Relaxed structures: Hf4C3O

In Hf4C3O, every Hf atom was replaced by V, Mn, Fe or Sn. Each began in the structure of Hf4C3O, and the atoms and the lattice relaxed within its symmetry.

V4C3O (R-3m), relaxed in PBEsol:
{"group": "R-3m", "cell": {"a": 2.9, "c": 29.197}, "sites": [["C", "3a", 0, 0, 0], ["C", "6c", 0, 0, 0.2509], ["O", "3b", 0, 0, 0.5], ["V", "6c", 0, 0, 0.1182], ["V", "6c", 0, 0, 0.3757]]}

V4C3O (R-3m), relaxed in HSE06:
{"group": "R-3m", "cell": {"a": 2.893, "c": 29.178}, "sites": [["C", "3a", 0, 0, 0], ["C", "6c", 0, 0, 0.2511], ["O", "3b", 0, 0, 0.5], ["V", "6c", 0, 0, 0.1178], ["V", "6c", 0, 0, 0.376]]}

Mn4C3O (R-3m), spin-polarized, relaxed in PBEsol:
{"group": "R-3m", "cell": {"a": 2.853, "c": 28.46}, "sites": [["C", "3a", 0, 0, 0], ["C", "6c", 0, 0, 0.2502], ["Mn", "6c", 0, 0, 0.1175], ["Mn", "6c", 0, 0, 0.3742], ["O", "3b", 0, 0, 0.5]]}

Mn4C3O (R-3m), spin-polarized, relaxed in HSE06:
{"group": "R-3m", "cell": {"a": 2.979, "c": 29.577}, "sites": [["C", "3a", 0, 0, 0], ["C", "6c", 0, 0, 0.2511], ["Mn", "6c", 0, 0, 0.1209], ["Mn", "6c", 0, 0, 0.3733], ["O", "3b", 0, 0, 0.5]]}

Fe4C3O (R-3m), spin-polarized, unstable to distortion according to a learned potential, relaxed in PBEsol:
{"group": "R-3m", "cell": {"a": 2.891, "c": 26.603}, "sites": [["C", "3a", 0, 0, 0], ["C", "6c", 0, 0, 0.2478], ["Fe", "6c", 0, 0, 0.1137], ["Fe", "6c", 0, 0, 0.3719], ["O", "3b", 0, 0, 0.5]]}

Sn4C3O (R-3m), unstable to distortion according to a learned potential, relaxed in PBEsol:
{"group": "R-3m", "cell": {"a": 3.408, "c": 33.186}, "sites": [["C", "3a", 0, 0, 0], ["C", "6c", 0, 0, 0.2479], ["O", "3b", 0, 0, 0.5], ["Sn", "6c", 0, 0, 0.121], ["Sn", "6c", 0, 0, 0.3737]]}

Sn4C3O (R-3m), unstable to distortion according to a learned potential, relaxed in HSE06:
{"group": "R-3m", "cell": {"a": 3.403, "c": 33.229}, "sites": [["C", "3a", 0, 0, 0], ["C", "6c", 0, 0, 0.2472], ["O", "3b", 0, 0, 0.5], ["Sn", "6c", 0, 0, 0.1208], ["Sn", "6c", 0, 0, 0.3735]]}
